Relaxed structures from a DFT study of one Mo atom on free-standing monolayer 1T-SnS2 with two S vacancies, one in each face and as close as they can be

They can include metastable forms and reference structures, such as a clean host or a free molecule. Learned potentials proposed many of the starting structures, and made any amorphous part.

A slab (MoS30Sn16), relaxed in r2SCAN+rVV10:
47
Lattice="14.6204 0 0 -7.3102 12.6617 0 0 0 17" pbc="T T F"
S 1.049 2.86 6.485
S 11.745 2.749 6.896
S 4.748 2.801 6.914
Sn 13.808 1.147 7.105
S 8.261 2.669 7.096
S -0.946 5.899 7.084
S 6.542 6.048 7.098
S 10.006 5.985 7.142
S -4.63 12.084 7.07
S -0.836 12.121 7.074
S 2.774 5.8 7.216
S 0.951 8.943 7.217
S -2.787 9.017 7.198
S 2.842 12.051 7.259
S 4.574 9.038 7.426
S 8.116 9.355 7.541
Sn 2.797 1.669 7.87
Sn 4.791 4.916 8.35
Sn 6.489 1.566 8.534
Sn 10.156 1.592 8.519
Sn 0.784 4.592 8.503
Sn 11.841 4.772 8.466
Sn 8.285 4.787 8.579
Sn 0.9 11.081 8.634
Sn -2.726 11.157 8.579
Sn -0.92 7.915 8.657
Sn -4.579 8.038 8.737
Sn 2.681 7.856 8.77
Sn 6.418 8.01 8.871
Sn 4.409 10.953 9.101
Sn -6.426 11.31 9.268
S 4.601 0.637 9.853
Mo -0.356 1.42 9.854
S 1.862 2.526 9.926
S 8.306 0.569 10.035
S -1.074 3.654 9.988
S 6.335 3.73 9.952
S 10.059 3.686 10.012
S 12.054 0.577 10.09
S 4.544 6.7 10.137
S 0.879 6.793 10.114
S -2.754 6.852 10.073
S -0.937 10.05 10.072
S 8.254 6.84 10.168
S 2.548 9.92 10.321
S -4.448 10.108 10.271
S 6.281 9.905 10.515

A slab (MoS30Sn16), relaxed in r2SCAN+rVV10:
47
Lattice="14.6204 0 0 -7.3102 12.6617 0 0 0 17" pbc="T T F"
S 0.918 2.776 6.765
S 4.611 8.878 6.844
S -4.448 12.07 6.765
S 2.683 12.217 6.844
S 11.806 2.63 6.94
S -0.934 5.802 6.9
S 2.781 5.805 6.904
S 8.18 8.91 6.941
S -2.753 8.953 6.9
S 0.928 8.978 6.854
S -0.894 12.169 6.904
S 8.203 2.639 7.027
S 6.386 5.786 7.027
S 10.032 5.793 6.96
S 4.455 2.573 7.135
Sn 4.367 10.963 8.087
Sn -0.808 1.744 8.156
Sn -6.205 11.09 8.157
Sn 0.942 4.762 8.34
Sn -0.918 7.912 8.328
Sn 2.703 7.87 8.344
Sn -2.716 11.097 8.34
Sn 0.856 11.069 8.343
Sn -2.741 4.775 8.404
Sn -4.546 7.902 8.404
Sn 6.367 1.581 8.489
Sn 10.044 1.599 8.501
Sn 4.551 4.725 8.489
Sn 8.213 4.743 8.478
Sn 6.406 7.9 8.501
Sn 2.626 1.517 8.695
Mo 6.241 12.045 9.568
S 2.742 10.025 9.735
S -0.874 3.673 9.796
S 0.889 6.873 9.809
S -0.914 9.996 9.809
S -4.567 10.069 9.796
S 8.238 0.482 9.881
S 10.079 3.729 9.915
S -2.731 6.865 9.863
S 4.536 6.894 9.881
S 8.268 6.865 9.916
S 4.713 0.398 9.964
S 6.402 3.697 9.959
S 2.7 3.884 9.965
S 11.784 0.651 10.235
S 6.456 9.881 10.235

A slab (MoS30Sn16), relaxed in r2SCAN+rVV10:
47
Lattice="14.6204 0 0 -7.3102 12.6617 0 0 0 17" pbc="T T F"
S 0.897 2.687 6.757
S -0.942 5.782 6.841
S 2.752 5.791 6.825
S 4.602 8.849 6.778
S -2.776 8.958 6.841
S 0.893 8.959 6.777
S -4.537 12.099 6.756
S -0.921 12.152 6.825
S 2.652 12.226 6.778
S 4.606 2.661 6.863
S 10.048 5.803 6.912
S 8.26 2.645 6.954
S 11.869 2.599 6.96
S 6.419 5.834 6.954
S 8.183 8.983 6.96
Sn 4.406 10.987 7.959
Sn 2.792 1.614 8.252
Sn -0.811 1.664 8.279
Sn 0.921 4.77 8.289
Sn -0.925 7.909 8.271
Sn 2.699 7.886 8.265
Sn -6.277 11.131 8.279
Sn -2.721 11.077 8.289
Sn 0.867 11.06 8.265
Sn 6.41 1.585 8.36
Sn -2.741 4.759 8.371
Sn 4.576 4.761 8.36
Sn 8.229 4.753 8.411
Sn -4.561 7.912 8.37
Sn 10.059 1.585 8.484
Sn 6.4 7.922 8.484
S 2.733 10.021 9.637
Mo 6.131 11.983 9.582
S 0.903 6.87 9.748
S -0.911 10.012 9.747
S 4.602 0.49 9.786
S 8.179 0.476 9.814
S -0.855 3.724 9.785
S 2.723 3.744 9.786
S 6.379 3.685 9.84
S 4.5 6.848 9.814
S -2.723 6.871 9.807
S -4.515 10.062 9.785
S 10.061 3.74 9.878
S 8.268 6.847 9.877
S 11.723 0.666 10.244
S 6.435 9.822 10.243

A slab (MoS30Sn16), relaxed in r2SCAN+rVV10:
47
Lattice="14.6204 0 0 -7.3102 12.6617 0 0 0 17" pbc="T T F"
S 0.817 2.79 5.9
S 2.802 5.799 6.131
S 4.666 8.846 6.146
S 4.753 2.619 6.202
S 11.76 2.677 6.212
S -0.967 5.907 6.208
S 2.685 12.199 6.181
S 6.479 5.818 6.347
S 0.89 8.979 6.261
S 8.255 2.627 6.378
S 10.036 5.9 6.4
S -0.993 12.056 6.478
S -2.816 9.194 6.597
S 8.248 9.141 6.674
Sn 4.514 10.986 7.331
Sn 2.761 1.397 7.402
Sn -0.866 1.722 7.354
Sn 0.945 4.733 7.519
Sn 2.767 7.856 7.628
Sn 4.6 4.689 7.671
Sn -2.743 4.798 7.733
Sn 0.975 11.063 7.747
Sn 6.415 1.563 7.83
Sn 10.063 1.609 7.822
Sn 8.242 4.749 7.849
Sn -0.882 7.882 7.792
Sn 6.49 7.913 7.839
Sn 9.988 7.98 7.978
Sn -2.501 10.985 8.347
S 2.706 3.525 8.933
S -0.844 3.649 9.005
S 2.901 10.002 9.028
S 1.001 6.753 9.109
S 4.556 6.822 9.142
Mo 6.264 12.178 9.054
S 8.275 0.476 9.26
S 6.377 3.677 9.26
S 10.098 3.725 9.274
S -2.67 6.804 9.273
S 4.648 0.526 9.374
S 8.21 6.802 9.406
S -0.593 9.891 9.432
S 11.727 0.608 9.629
S 0.958 0.355 9.817
S -4.206 9.808 9.759
S 6.378 9.943 9.783
Sn -6.182 10.84 11.1

A slab (MoS30Sn16), relaxed in r2SCAN+rVV10:
47
Lattice="14.6204 0 0 -7.3102 12.6617 0 0 0 17" pbc="T T F"
S 0.964 2.708 6.514
S 4.685 2.677 6.501
S 2.647 12.18 6.521
S 8.258 2.639 6.644
S -0.953 5.809 6.63
S 2.751 5.788 6.621
S 4.584 8.819 6.589
S 0.859 8.939 6.601
S 11.935 2.554 6.665
S 6.43 5.812 6.665
S 10.042 5.852 6.701
S -1.048 12.103 6.659
S -2.845 9.007 6.755
S 8.139 9.174 6.893
S -5.007 12.076 7.047
Sn 2.838 1.719 7.8
Sn 4.582 11.171 7.848
Mo 7.453 11.351 7.82
Sn 0.9 4.722 8.033
Sn 2.742 7.91 8.048
Sn 0.912 11.062 8.032
Sn 13.686 1.414 8.145
Sn 6.417 1.565 8.072
Sn 10.043 1.569 8.132
Sn 8.238 4.746 8.128
Sn 11.886 4.705 8.109
Sn 4.588 4.773 8.088
Sn -0.929 7.9 8.126
Sn 6.375 7.896 8.166
Sn 10.009 7.946 8.265
Sn -2.778 11.057 8.277
S 2.86 10.067 9.403
S 8.164 0.496 9.536
S 4.459 0.603 9.519
S -0.85 3.571 9.524
S 2.733 3.596 9.486
S 6.368 3.665 9.548
S 0.93 6.825 9.53
S 11.692 0.523 9.635
S 10.043 3.692 9.579
S -2.704 6.783 9.603
S 4.539 6.828 9.595
S -0.813 10.015 9.585
S 8.199 6.831 9.655
S 6.482 10.089 9.671
S -4.24 9.848 9.96
Sn -6.182 11.491 10.499

A slab (MoS30Sn16, net moment 2 μB), relaxed in r2SCAN+rVV10:
47
Lattice="14.6204 0 0 -7.3102 12.6617 0 0 0 17" pbc="T T F"
S 0.953 2.616 6.741
S -0.953 5.716 7.045
S 2.855 5.716 7.043
S -4.502 11.92 6.955
S 6.406 11.919 6.953
S 6.503 5.668 7.119
S 10.02 5.67 7.121
S -2.789 8.907 7.087
S 0.95 8.905 7.069
S 4.689 8.907 7.084
S 8.261 2.541 7.207
S -0.899 12.064 7.186
S 2.803 12.065 7.187
S 4.591 2.527 7.256
S 11.93 2.529 7.254
Mo 0.952 0.411 7.412
Sn 0.951 4.662 8.416
Sn -0.922 7.828 8.501
Sn 2.824 7.827 8.499
Sn 6.683 7.883 8.537
Sn 9.84 7.883 8.541
Sn 4.67 4.735 8.59
Sn 11.852 4.736 8.592
Sn -2.732 10.938 8.615
Sn 4.636 10.937 8.614
Sn 0.952 10.967 8.593
Sn 6.464 1.489 8.668
Sn 10.059 1.49 8.669
Sn 8.261 4.662 8.698
Sn 2.912 1.612 8.887
Sn 13.61 1.614 8.882
S 0.952 6.745 9.907
S -2.798 6.855 9.965
S 4.701 6.855 9.961
S -0.874 9.901 10.031
S 2.779 9.9 10.03
S 8.262 0.4 10.125
S 6.407 3.587 10.12
S 10.115 3.588 10.12
S -0.848 3.741 10.1
S 2.75 3.743 10.1
S -4.507 9.935 10.124
S 6.413 9.932 10.121
S 4.622 0.357 10.172
S 11.906 0.357 10.171
Sn -6.36 11.744 10.176
S 8.261 6.639 10.259

A slab (MoS30Sn16), relaxed in r2SCAN+rVV10:
47
Lattice="14.6204 0 0 -7.3102 12.6617 0 0 0 17" pbc="T T F"
Sn 13.645 0.388 6.542
S 6.649 6.033 7.022
S 4.669 2.768 7.105
S 2.849 5.95 7.068
S 8.338 2.715 7.221
S -0.822 5.924 7.224
S 10.139 5.927 7.227
S -2.705 9.11 7.217
S 0.959 9.087 7.232
S 8.242 9.175 7.216
S -0.849 12.235 7.199
S 4.622 9.189 7.318
S -4.52 12.377 7.307
S 0.568 2.28 7.447
S 2.903 12.143 7.375
S 12.112 2.537 7.579
Sn 4.838 4.966 8.233
Sn 6.455 1.694 8.623
Sn 0.986 4.832 8.65
Sn 8.343 4.853 8.663
Sn -0.891 8.01 8.678
Sn 2.749 7.963 8.664
Sn -4.551 8.104 8.669
Sn 6.495 8.069 8.663
Sn -2.75 11.216 8.706
Sn 0.901 11.169 8.721
Sn -6.536 11.406 8.697
Sn 10.086 1.669 8.797
Sn -2.703 4.884 8.764
Sn 2.814 1.777 8.858
Sn 4.448 11.006 9.096
Mo -0.819 1.592 9.239
S 6.349 3.87 9.99
S 4.604 6.821 9.993
S 0.967 6.966 10.146
S 8.257 6.966 10.116
S -0.93 10.113 10.148
S -4.641 10.202 10.112
S 4.774 0.642 10.188
S 8.241 0.62 10.175
S -0.91 3.591 10.217
S 9.988 3.791 10.25
S -2.733 7.031 10.163
S 11.954 0.53 10.277
S 2.623 9.958 10.324
S 6.433 10.043 10.291
S 0.979 0.682 10.458

A slab (MoS30Sn16), relaxed in r2SCAN+rVV10:
47
Lattice="14.6204 0 0 -7.3102 12.6617 0 0 0 17" pbc="T T F"
S 0.886 2.506 6.404
S -4.428 12.17 6.921
S -1.054 5.807 7.07
S 2.88 5.831 7.083
S 8.141 8.927 7.069
S -0.844 12.167 7.148
S 4.629 2.755 7.196
S 10.075 5.77 7.232
S -2.745 8.965 7.151
S 0.906 8.994 7.181
S 8.282 2.618 7.25
S 11.962 2.581 7.277
S 6.397 5.803 7.257
S 4.509 9.035 7.303
S 2.837 12.068 7.315
Sn 0.913 4.582 7.864
Sn 2.694 1.604 8.255
Sn 8.109 11.151 8.284
Sn -0.689 1.492 8.43
Sn -4.596 7.964 8.6
Sn -2.756 11.134 8.551
Sn 10.113 1.545 8.738
Sn 6.421 1.579 8.694
Sn 8.255 4.745 8.697
Sn 2.64 7.847 8.698
Sn -0.909 7.921 8.66
Sn 6.374 7.926 8.68
Sn 0.854 11.075 8.675
Sn -2.719 4.75 8.763
Sn 4.607 4.761 8.781
Sn 4.351 10.916 9.034
S -4.749 10.216 9.903
S 4.552 0.522 10.001
Mo 1.022 3.034 10.029
S 0.844 6.768 9.991
S 12.007 0.446 10.105
S -2.79 6.939 10.106
S 8.246 6.912 10.11
S -1.012 10.048 10.085
S 6.383 10.015 10.128
S 8.25 0.511 10.16
S 6.473 3.692 10.178
S 10.069 3.671 10.183
S 4.557 6.905 10.155
S 2.533 9.916 10.297
S -1.082 3.782 10.503
S 3.034 3.869 10.596

A slab (MoS30Sn16), relaxed in r2SCAN+rVV10:
47
Lattice="14.6204 0 0 -7.3102 12.6617 0 0 0 17" pbc="T T F"
S -4.264 12.121 6.574
S 8.18 8.769 6.808
S 0.839 2.685 6.917
S -1.099 5.851 6.877
S 2.915 5.949 6.865
S -2.728 8.934 6.877
S 4.649 2.686 6.996
S 0.955 9.024 7.005
S -0.743 12.155 6.954
S 8.302 2.617 7.102
S 10.088 5.71 7.059
S 6.404 5.806 7.064
S 4.546 9.126 7.161
S 2.922 12.09 7.307
S 11.964 2.417 7.354
Sn 8.144 11.139 7.819
Sn 0.924 5.041 7.928
Sn 2.906 1.342 8.179
Sn -2.708 11.066 8.274
Sn -4.591 7.951 8.373
Sn -0.94 7.957 8.414
Sn 6.431 1.583 8.487
Sn 4.616 4.761 8.525
Sn 8.235 4.771 8.55
Sn 2.729 7.923 8.496
Sn 6.398 7.969 8.508
Sn 0.874 11.071 8.542
Sn 11.88 4.732 8.604
Sn 9.991 1.583 8.713
Sn 4.356 10.914 9.035
Sn 13.477 1.294 9.057
Mo 1.051 2.902 9.363
S -4.751 10.223 9.574
S 4.659 0.418 9.844
S 0.863 6.869 9.815
S -2.779 6.944 9.903
S 8.26 6.946 9.935
S -1.018 10.012 9.887
S 6.441 3.693 9.986
S 4.571 6.896 9.952
S 6.429 10.086 9.982
S 8.146 0.505 10.054
S 10.036 3.738 10.091
S -1.03 3.668 10.231
S 3.005 3.772 10.176
S 2.499 9.868 10.195
S 11.615 0.401 10.426

A slab (MoS30Sn16), relaxed in r2SCAN+rVV10:
47
Lattice="14.6204 0 0 -7.3102 12.6617 0 0 0 17" pbc="T T F"
S 0.684 2.139 6.262
S -4.436 12.226 7.234
S 8.144 8.849 7.443
S 4.601 2.797 7.489
S -2.725 8.892 7.457
S -0.855 12.161 7.498
S 8.282 2.635 7.615
S -0.982 5.481 7.572
S 10.008 5.793 7.593
S 2.834 5.901 7.628
S 0.929 8.942 7.6
S 11.986 2.666 7.69
S 6.399 5.851 7.652
S 4.569 9.114 7.733
S 2.887 12.054 7.757
Mo -0.223 2.914 8.01
Sn 8.103 11.168 8.546
Sn 2.629 1.746 8.648
Sn -2.818 11.133 8.829
Sn 6.364 1.606 8.991
Sn -0.941 7.887 8.985
Sn 10.005 7.952 8.95
Sn 10.104 1.561 9.13
Sn 11.808 4.746 9.095
Sn 4.642 4.802 9.133
Sn 8.229 4.769 9.08
Sn 2.759 7.929 9.104
Sn 6.407 7.974 9.137
Sn 0.84 11.086 9.055
Sn 1.211 4.804 9.267
Sn 4.398 10.952 9.516
S -4.728 10.173 10.21
S 4.358 0.596 10.271
Sn -0.363 1.109 10.273
S -1.06 10.044 10.399
S 8.148 0.529 10.508
S 6.455 3.67 10.532
S -2.757 6.897 10.466
S 0.867 6.877 10.539
S 8.268 6.908 10.533
S -0.811 3.625 10.583
S 10.059 3.708 10.579
S 4.589 6.902 10.588
S 11.79 0.469 10.738
S 2.951 3.768 10.671
S 2.508 9.936 10.704
S 6.343 10.004 10.657

A slab (MoS30Sn16), relaxed in r2SCAN+rVV10:
47
Lattice="14.6204 0 0 -7.3102 12.6617 0 0 0 17" pbc="T T F"
S 0.706 2.136 5.89
S -4.189 12.085 6.922
S 8.13 9.015 7.229
S 4.69 2.715 7.317
S -2.675 8.882 7.344
S 6.392 5.861 7.441
S -0.684 12.141 7.382
S 8.427 2.61 7.531
S 2.661 5.687 7.48
S 10.116 5.768 7.525
S 0.915 8.96 7.539
S -0.982 5.727 7.592
S 4.43 9.059 7.631
S 3.012 12.113 7.806
Mo 0.202 1.721 7.87
S 12.49 2.378 8.19
Sn -6.326 11.414 8.183
Sn 2.856 1.638 8.627
Sn -2.711 11.083 8.624
Sn 6.463 1.606 8.831
Sn -4.627 8.031 8.768
Sn 4.568 4.778 8.911
Sn 8.229 4.812 8.895
Sn 6.365 8.022 8.877
Sn 0.835 4.421 8.974
Sn 2.661 7.755 8.966
Sn -0.938 7.863 8.961
Sn 0.876 11.042 9.037
Sn 10.095 1.559 9.249
Sn -2.705 4.816 9.231
Sn 4.352 10.922 9.511
S -4.772 10.337 9.969
S 4.515 0.519 10.137
S 6.429 3.706 10.324
S 8.211 7.006 10.301
S -1.062 10.053 10.332
S 6.467 10.178 10.316
S 2.868 3.634 10.394
S 0.864 6.701 10.384
S 4.587 6.871 10.388
S -2.881 7.058 10.431
S 8.122 0.523 10.477
Sn 13.645 1.686 10.48
S 9.991 3.76 10.514
S 2.49 9.85 10.657
S 11.574 0.397 11.076
S -1.099 4.074 11.11

A slab (MoS30Sn16, net moment 2 μB), relaxed in r2SCAN+rVV10:
47
Lattice="14.6204 0 0 -7.3102 12.6617 0 0 0 17" pbc="T T F"
S 0.93 2.582 6.764
S -2.521 9.044 6.926
S -4.473 11.945 6.929
S 10.011 5.497 6.979
S -0.918 5.703 6.989
S 6.421 11.853 7.044
S 2.854 5.709 7.131
S 1.04 8.908 7.092
S 8.245 2.541 7.213
S 2.833 12.046 7.242
S -0.853 12.097 7.206
S 4.581 2.533 7.27
S 11.953 2.471 7.263
S 6.411 5.787 7.252
S 4.763 8.834 7.286
Mo 0.968 0.378 7.444
Sn 9.888 8.015 8.156
Sn 0.914 4.633 8.427
Sn -0.919 7.838 8.436
Sn 11.834 4.741 8.494
Sn 8.281 4.696 8.643
Sn 2.741 7.811 8.607
Sn -2.673 10.948 8.602
Sn 0.97 10.978 8.634
Sn 6.487 1.5 8.701
Sn 10.065 1.513 8.688
Sn 4.61 4.656 8.675
Sn 4.641 10.955 8.724
Sn 2.927 1.57 8.895
Sn 13.622 1.596 8.926
Sn 6.32 7.712 8.97
S -2.894 6.917 9.765
S 0.855 6.724 9.935
S -0.84 9.885 10.029
S 6.437 3.617 10.134
S 10.114 3.641 10.099
S 2.693 3.67 10.144
S -0.895 3.767 10.084
S 2.775 9.9 10.114
S -4.419 9.992 10.096
S 4.668 0.376 10.182
S 8.302 0.416 10.16
S 11.893 0.384 10.236
S 4.449 6.701 10.231
S 8.218 6.729 10.158
S 6.439 9.91 10.196
Sn -6.259 11.717 10.197

A slab (MoS30Sn16), relaxed in r2SCAN+rVV10:
47
Lattice="14.6204 0 0 -7.3102 12.6617 0 0 0 17" pbc="T T F"
S 11.594 2.788 6.739
Sn 13.253 0.786 6.876
S -1.014 5.917 6.873
S -4.348 12.07 6.853
S 0.565 2.361 7.011
S 8.13 2.664 7.048
S 2.861 5.915 7.001
S -2.743 8.967 6.989
S -0.83 12.167 7.041
S 9.989 5.857 7.052
S 0.972 9.012 7.063
S 8.148 8.993 7.129
S 2.815 12.064 7.115
S 4.534 2.656 7.164
S 6.323 5.826 7.193
S 4.612 9.124 7.216
Sn 0.881 5.103 8.176
Sn 10.075 1.608 8.374
Sn 11.859 4.75 8.418
Sn -2.698 11.056 8.43
Sn 2.904 1.283 8.48
Sn -4.594 7.955 8.525
Sn -0.952 7.988 8.467
Sn 0.907 11.122 8.525
Sn -6.422 11.196 8.505
Sn 6.442 1.593 8.572
Sn 8.204 4.756 8.562
Sn 2.754 7.97 8.569
Sn 4.524 4.711 8.693
Sn 6.411 7.918 8.685
Sn 4.481 10.958 8.937
Mo 0.796 2.801 9.333
S 12.41 0.617 9.427
S 10.085 3.644 9.915
S -2.747 6.876 9.913
S 0.875 6.902 9.912
S -4.568 10.091 9.932
S 4.734 0.42 10.023
S 8.362 0.56 9.979
S -0.929 10.033 9.96
S -1.186 3.646 10.067
S 6.423 3.68 10.077
S 8.27 6.841 10.059
S 4.508 6.869 10.072
S 6.342 9.914 10.216
S 2.598 10.01 10.174
S 2.751 3.731 10.261

A slab (MoS30Sn16, net moment 2 μB), relaxed in r2SCAN+rVV10:
47
Lattice="14.6204 0 0 -7.3102 12.6617 0 0 0 17" pbc="T T F"
S -4.265 12.058 6.204
S 4.736 2.747 6.54
S -2.709 8.937 6.549
S -1.065 5.858 6.565
S 2.859 5.896 6.555
S 8.171 8.906 6.621
S -0.728 12.164 6.585
S 8.297 2.672 6.746
S 0.98 9.02 6.665
S 11.782 2.723 6.816
S 6.387 5.839 6.773
S 10.048 5.817 6.759
S 4.593 9.132 6.85
S 2.999 12.135 6.928
S -0.227 1.596 7.295
Sn 2.977 1.411 7.629
Sn 0.9 4.992 7.743
Sn -6.387 11.185 7.799
Sn -2.674 11.073 7.902
Sn 6.487 1.611 8.104
Sn 2.755 7.932 8.143
Sn -4.581 7.954 8.109
Sn -0.935 7.966 8.067
Sn 4.575 4.73 8.209
Sn 8.23 4.798 8.232
Sn 6.4 7.959 8.232
Sn 0.931 11.111 8.167
Sn 10.115 1.676 8.286
Sn 11.87 4.714 8.26
Sn 4.421 10.994 8.671
Mo 0.883 2.609 8.795
S 4.575 0.511 9.377
S -4.579 10.171 9.376
S 0.874 6.817 9.462
S -0.966 10.06 9.523
S 8.211 0.548 9.642
S 6.409 3.683 9.645
S -2.732 6.944 9.581
S 4.533 6.869 9.637
S 2.772 3.795 9.719
S 8.237 6.948 9.669
S 6.395 10.053 9.737
S 10.021 3.776 9.767
S 2.548 9.91 9.813
S 11.624 0.479 10.011
S -0.95 3.877 10.016
Sn -0.818 1.524 10.796

A slab (S30Sn16), relaxed in r2SCAN+rVV10:
46
Lattice="14.6204 0 0 -7.3102 12.6617 0 0 0 17" pbc="T T F"
S 0.941 2.75 6.873
S -4.462 12.109 6.872
S 8.23 2.639 7.046
S 11.914 2.575 6.955
S -0.89 5.806 7.017
S 2.797 5.839 7.028
S 6.396 5.815 7.046
S 10.066 5.816 7
S -2.731 8.995 7.017
S 8.183 9.037 6.955
S -0.859 12.172 7.028
S 0.949 8.994 7.058
S 4.547 9.09 7.115
S 2.831 12.062 7.115
S 4.503 2.604 7.205
Sn -0.777 1.548 8.273
Sn -6.362 11.222 8.272
Sn -2.698 4.736 8.444
Sn -4.562 7.964 8.443
Sn 10.099 1.58 8.473
Sn 0.964 4.719 8.457
Sn 8.251 4.769 8.479
Sn -0.918 7.916 8.489
Sn 2.718 7.873 8.526
Sn 6.414 7.963 8.473
Sn -2.746 11.144 8.457
Sn 0.863 11.086 8.526
Sn 6.414 1.604 8.556
Sn 4.592 4.76 8.556
Sn 2.682 1.553 8.763
Sn 4.374 10.971 8.826
S 12.013 0.513 9.927
S -0.852 3.532 9.866
S 10.122 3.702 9.918
S 0.882 6.821 9.949
S -2.76 6.852 9.926
S 8.264 6.922 9.918
S -0.966 10.022 9.949
S -4.682 10.165 9.866
S 6.445 10.155 9.927
S 8.315 0.541 9.97
S 6.473 3.742 9.999
S 4.622 6.938 9.97
S 4.773 0.446 10.066
S 2.768 3.918 10.066
S 2.594 9.943 10.128
